Relaxed crystal structures

As3NS3 (R3m), relaxed in r2SCAN+D4:
{"group": "R3m", "cell": {"a": 7.15, "c": 11.059}, "sites": [["N", "3a", 0, 0, 0.565], ["As", "9b", 0.139, -0.139, 0.4893], ["S", "9b", -0.1713, 0.1713, 0.3817]]}

As3NS4Br2 (Cm), relaxed in r2SCAN+D4:
{"group": "Cm", "cell": {"a": 8.839, "b": 7.271, "c": 8.594, "beta": 104.96}, "sites": [["N", "2a", 0.5, 0, 0.5], ["As", "2a", 0.5621, 0, 0.7288], ["As", "4b", 0.6142, 0.204, 0.4469], ["S", "2a", 0.7869, 0, 0.3818], ["S", "4b", 0.7105, 0.2552, 0.7154], ["S", "2a", 0.2236, 0, 0.2141], ["Br", "2a", 0.0094, 0, 0.0152], ["Br", "2a", 0.4111, 0, 0.0883]]}

As5S6Cl7 (P1), relaxed in r2SCAN+D4:
{"group": "P1", "cell": {"a": 12.921, "b": 6.463, "c": 8.594, "alpha": 48.94, "beta": 72.4, "gamma": 85.98}, "sites": [["S", "1a", 0, 0, 0], ["Cl", "1a", -0.1014, 0.2149, -0.1779], ["Cl", "1a", -0.1042, -0.0073, 0.2855], ["Cl", "1a", -0.0646, -0.3949, 0.1655], ["Cl", "1a", 0.1559, -0.2659, 0.2497], ["As", "1a", 0.1313, -0.0973, 0.4103], ["Cl", "1a", 0.1303, 0.0462, 0.7337], ["Cl", "1a", 0.1903, 0.3416, 0.1115], ["Cl", "1a", 0.2807, -0.204, 0.4966], ["As", "1a", 0.6711, -0.0209, -0.3322], ["As", "1a", 0.4602, -0.1279, -0.1756], ["As", "1a", 0.5672, 0.317, -0.121], ["As", "1a", 0.5762, -0.4601, 0.2572], ["S", "1a", 0.5801, -0.0683, 0.2036], ["S", "1a", 0.7058, 0.3544, -0.3767], ["S", "1a", 0.7122, -0.3608, -0.0318], ["S", "1a", 0.4274, 0.217, -0.1776], ["S", "1a", 0.4322, -0.4971, 0.1786]]}

As2S3IBr2 (P1), relaxed in r2SCAN+D4:
{"group": "P1", "cell": {"a": 13.655, "b": 6.315, "c": 6.352, "alpha": 76.89, "beta": 94.61, "gamma": 76.89}, "sites": [["S", "1a", 0, 0, 0], ["Br", "1a", 0.246, -0.0299, 0.1269], ["Br", "1a", -0.1103, 0.098, -0.2959], ["Br", "1a", -0.0393, 0.2945, 0.1382], ["Br", "1a", -0.1799, -0.2085, 0.2412], ["I", "1a", 0.1217, 0.4263, 0.5026], ["I", "1a", 0.1805, 0.6491, 0.7849], ["As", "1a", -0.3325, 0.7147, -0.6574], ["As", "1a", -0.5753, 0.8347, -0.7672], ["As", "1a", -0.4407, 0.618, -0.1779], ["As", "1a", -0.4323, 0.2298, -0.558], ["S", "1a", -0.4342, 0.2677, -0.2136], ["S", "1a", -0.2966, 0.6853, -0.2994], ["S", "1a", -0.2987, 0.3544, -0.6819], ["S", "1a", -0.5743, 0.856, -0.4142], ["S", "1a", -0.5759, 0.4721, -0.7499]]}

As2S3IBr2 (P1), relaxed in r2SCAN+D4:
{"group": "P1", "cell": {"a": 13.605, "b": 6.102, "c": 6.034, "alpha": 78.35, "beta": 80.97, "gamma": 97.47}, "sites": [["S", "1a", 0, 0, 0], ["Br", "1a", 0.1645, 0.0735, 0.3228], ["Br", "1a", -0.067, -0.0957, -0.2843], ["Br", "1a", -0.0687, 0.2843, 0.0988], ["Br", "1a", -0.1179, -0.3027, 0.3117], ["I", "1a", 0.1625, 0.3608, 0.6265], ["I", "1a", 0.1731, 0.6699, 0.9226], ["As", "1a", -0.4425, 0.5645, -0.2771], ["As", "1a", -0.442, 0.2952, -0.5515], ["As", "1a", -0.2985, 0.1171, -0.1073], ["As", "1a", -0.5944, 0.0154, 0.0095], ["S", "1a", -0.4472, -0.0829, 0.1011], ["S", "1a", -0.3077, 0.4849, -0.1198], ["S", "1a", -0.3079, 0.1301, -0.478], ["S", "1a", -0.5785, 0.3903, -0.0088], ["S", "1a", -0.5778, 0.0357, -0.3713]]}

As5N2S8Cl5 (P1), relaxed in r2SCAN+D4:
{"group": "P1", "cell": {"a": 6.38, "b": 6.449, "c": 13.387, "alpha": 102.19, "beta": 75.01, "gamma": 96.37}, "sites": [["S", "1a", -0.1103, 0.1103, 0], ["S", "1a", 0.1856, -0.0699, -0.0441], ["S", "1a", -0.192, -0.3221, -0.061], ["N", "1a", -0.2688, -0.0798, -0.0357], ["N", "1a", 0.0542, -0.2964, -0.0637], ["Cl", "1a", -0.1782, 0.1641, 0.1653], ["Cl", "1a", 0.348, 0.3379, -0.0094], ["As", "1a", 0.399, 0.5972, 0.1978], ["Cl", "1a", 0.4947, 0.8075, 0.3361], ["Cl", "1a", 0.0902, 0.7373, 0.2162], ["Cl", "1a", 0.2768, 0.3271, 0.2741], ["As", "1a", 0.5767, 0.2162, -0.2716], ["As", "1a", 0.6843, 0.1404, -0.4721], ["As", "1a", 0.7596, 0.7008, -0.3765], ["As", "1a", 0.1594, 0.3065, -0.3722], ["S", "1a", 1.0997, 0.6467, -0.3701], ["S", "1a", 0.5376, 0.5685, -0.2408], ["S", "1a", 0.9016, 0.2052, -0.2378], ["S", "1a", 0.6755, 0.461, -0.5097], ["S", "1a", 1.0401, 0.0982, -0.5046]]}

As5N2S8Br5 (P1), relaxed in r2SCAN+D4:
{"group": "P1", "cell": {"a": 6.322, "b": 6.522, "c": 14.327, "alpha": 101.1, "beta": 75.5, "gamma": 98.81}, "sites": [["S", "1a", -0.1103, 0.1103, 0], ["S", "1a", 0.1716, -0.0678, -0.0196], ["S", "1a", -0.1944, -0.3121, -0.0722], ["N", "1a", -0.2577, -0.0729, -0.0512], ["N", "1a", 0.0389, -0.2907, -0.0514], ["Br", "1a", -0.2581, 0.1346, 0.1647], ["Br", "1a", 0.374, 0.3655, 0.0159], ["As", "1a", 0.376, 0.6259, 0.2268], ["Br", "1a", 0.4607, 0.8641, 0.3677], ["Br", "1a", 0.0514, 0.759, 0.2254], ["Br", "1a", 0.222, 0.3409, 0.3076], ["As", "1a", 0.5184, 0.2385, -0.2506], ["As", "1a", 0.6114, 0.1711, -0.437], ["As", "1a", 0.7091, 0.7256, -0.3511], ["As", "1a", 0.105, 0.3382, -0.3502], ["S", "1a", 0.0535, 0.6763, -0.3474], ["S", "1a", 0.4875, 0.5846, -0.2241], ["S", "1a", 0.8509, 0.2281, -0.2236], ["S", "1a", 0.6162, 0.4905, -0.4742], ["S", "1a", -0.0299, 0.1345, -0.4712]]}

As5N2S8Cl5 (P1), relaxed in r2SCAN+D4:
{"group": "P1", "cell": {"a": 6.066, "b": 6.234, "c": 14.13, "alpha": 92.97, "beta": 94.8, "gamma": 103.81}, "sites": [["S", "1a", -0.1107, 0.1135, 0], ["S", "1a", 0.1603, -0.0639, -0.0098], ["S", "1a", -0.2686, -0.3139, -0.0845], ["N", "1a", -0.3047, -0.0665, -0.0597], ["N", "1a", -0.0109, -0.2913, -0.0532], ["Cl", "1a", -0.1652, 0.0896, 0.1466], ["Cl", "1a", 0.3954, 0.3854, 0.0169], ["As", "1a", 0.5358, 0.5816, 0.2207], ["Cl", "1a", 0.7054, 0.7564, 0.3584], ["Cl", "1a", 0.2138, 0.685, 0.2215], ["Cl", "1a", 0.4129, 0.2505, 0.2689], ["As", "1a", 0.4571, 0.6918, -0.3696], ["As", "1a", 0.7272, 0.4326, -0.366], ["As", "1a", 0.2514, 0.223, -0.2282], ["As", "1a", 0.1953, 0.1741, -0.5082], ["S", "1a", 0.0715, 0.0489, -0.3683], ["S", "1a", 0.2758, 0.5876, -0.2401], ["S", "1a", 0.623, 0.2399, -0.2389], ["S", "1a", 0.2108, 0.5379, -0.4953], ["S", "1a", 0.5723, 0.2003, -0.4916]]}

As5N2S8Cl5 (P1), relaxed in r2SCAN+D4:
{"group": "P1", "cell": {"a": 6.152, "b": 6.225, "c": 14.052, "alpha": 90.02, "beta": 93.94, "gamma": 106.29}, "sites": [["S", "1a", -0.1107, 0.1135, 0], ["S", "1a", 0.1621, -0.0505, 0.0113], ["S", "1a", -0.2481, -0.3242, -0.0671], ["N", "1a", -0.2934, -0.0806, -0.0568], ["N", "1a", 0.0025, -0.2879, -0.028], ["Cl", "1a", -0.1941, 0.1031, 0.1453], ["Cl", "1a", 0.3753, 0.4082, 0.0373], ["As", "1a", 0.4994, 0.596, 0.238], ["Cl", "1a", 0.6617, 0.7758, 0.3725], ["Cl", "1a", 0.1636, 0.6524, 0.2471], ["Cl", "1a", 0.4182, 0.2514, 0.2888], ["As", "1a", 0.0056, -0.1179, -0.3627], ["As", "1a", -0.2634, 0.1316, -0.3612], ["As", "1a", 0.2701, 0.3938, -0.2223], ["As", "1a", 0.2156, 0.3802, -0.5014], ["S", "1a", 0.3982, 0.5407, -0.3613], ["S", "1a", 0.2386, 0.0249, -0.2333], ["S", "1a", -0.1052, 0.3549, -0.2334], ["S", "1a", 0.2004, 0.0161, -0.4887], ["S", "1a", -0.1542, 0.3425, -0.487]]}

As5N2S8Br5 (P1), relaxed in r2SCAN+rVV10:
{"group": "P1", "cell": {"a": 6.279, "b": 6.475, "c": 14.228, "alpha": 100.93, "beta": 75.46, "gamma": 98.53}, "sites": [["S", "1a", -0.1103, 0.1103, 0], ["S", "1a", 0.1735, -0.0705, -0.0198], ["S", "1a", -0.1944, -0.3146, -0.0729], ["N", "1a", -0.2586, -0.0735, -0.0515], ["N", "1a", 0.0404, -0.2942, -0.052], ["Br", "1a", -0.2602, 0.1336, 0.166], ["Br", "1a", 0.3759, 0.366, 0.0166], ["As", "1a", 0.3812, 0.6259, 0.226], ["Br", "1a", 0.4652, 0.8655, 0.3682], ["Br", "1a", 0.0553, 0.7628, 0.2245], ["Br", "1a", 0.2224, 0.3419, 0.309], ["As", "1a", 0.519, 0.2357, -0.2506], ["As", "1a", 0.612, 0.168, -0.4382], ["As", "1a", 0.7091, 0.7258, -0.3528], ["As", "1a", 0.1092, 0.3352, -0.3521], ["S", "1a", 0.0564, 0.676, -0.3494], ["S", "1a", 0.4865, 0.5843, -0.2245], ["S", "1a", 0.8545, 0.2248, -0.224], ["S", "1a", 0.6173, 0.4893, -0.4769], ["S", "1a", -0.0265, 0.1299, -0.4736]]}

(As4S6)(AsCl3)(SCl4) (P1), relaxed in r2SCAN+D4:
{"group": "P1", "cell": {"a": 12.753, "b": 6.493, "c": 6.904, "alpha": 100.3, "beta": 107.08, "gamma": 81.96}, "sites": [["S", "1a", 0, 0, 0], ["Cl", "1a", -0.0976, 0.0407, -0.2836], ["Cl", "1a", -0.1018, 0.2692, 0.1602], ["Cl", "1a", -0.0677, -0.2293, 0.0703], ["Cl", "1a", 0.1577, -0.0247, 0.4333], ["Cl", "1a", 0.1271, -0.2255, -0.1192], ["Cl", "1a", 0.1784, 0.4401, 0.3175], ["Cl", "1a", 0.2988, 0.3153, 0.7856], ["As", "1a", 0.1392, 0.3119, 0.5576], ["As", "1a", 0.7039, -0.3622, 0.2785], ["As", "1a", 0.3987, -0.2839, 0.2728], ["As", "1a", 0.5725, 0.1838, 0.4515], ["As", "1a", 0.6225, -0.2492, 0.7818], ["S", "1a", 0.6176, 0.0935, 0.7697], ["S", "1a", 0.5307, -0.4538, 0.1279], ["S", "1a", 0.6988, -0.0102, 0.3016], ["S", "1a", 0.7406, -0.4225, 0.6032], ["S", "1a", 0.4103, 0.0569, 0.2765], ["S", "1a", 0.4534, -0.3403, 0.6036]]}
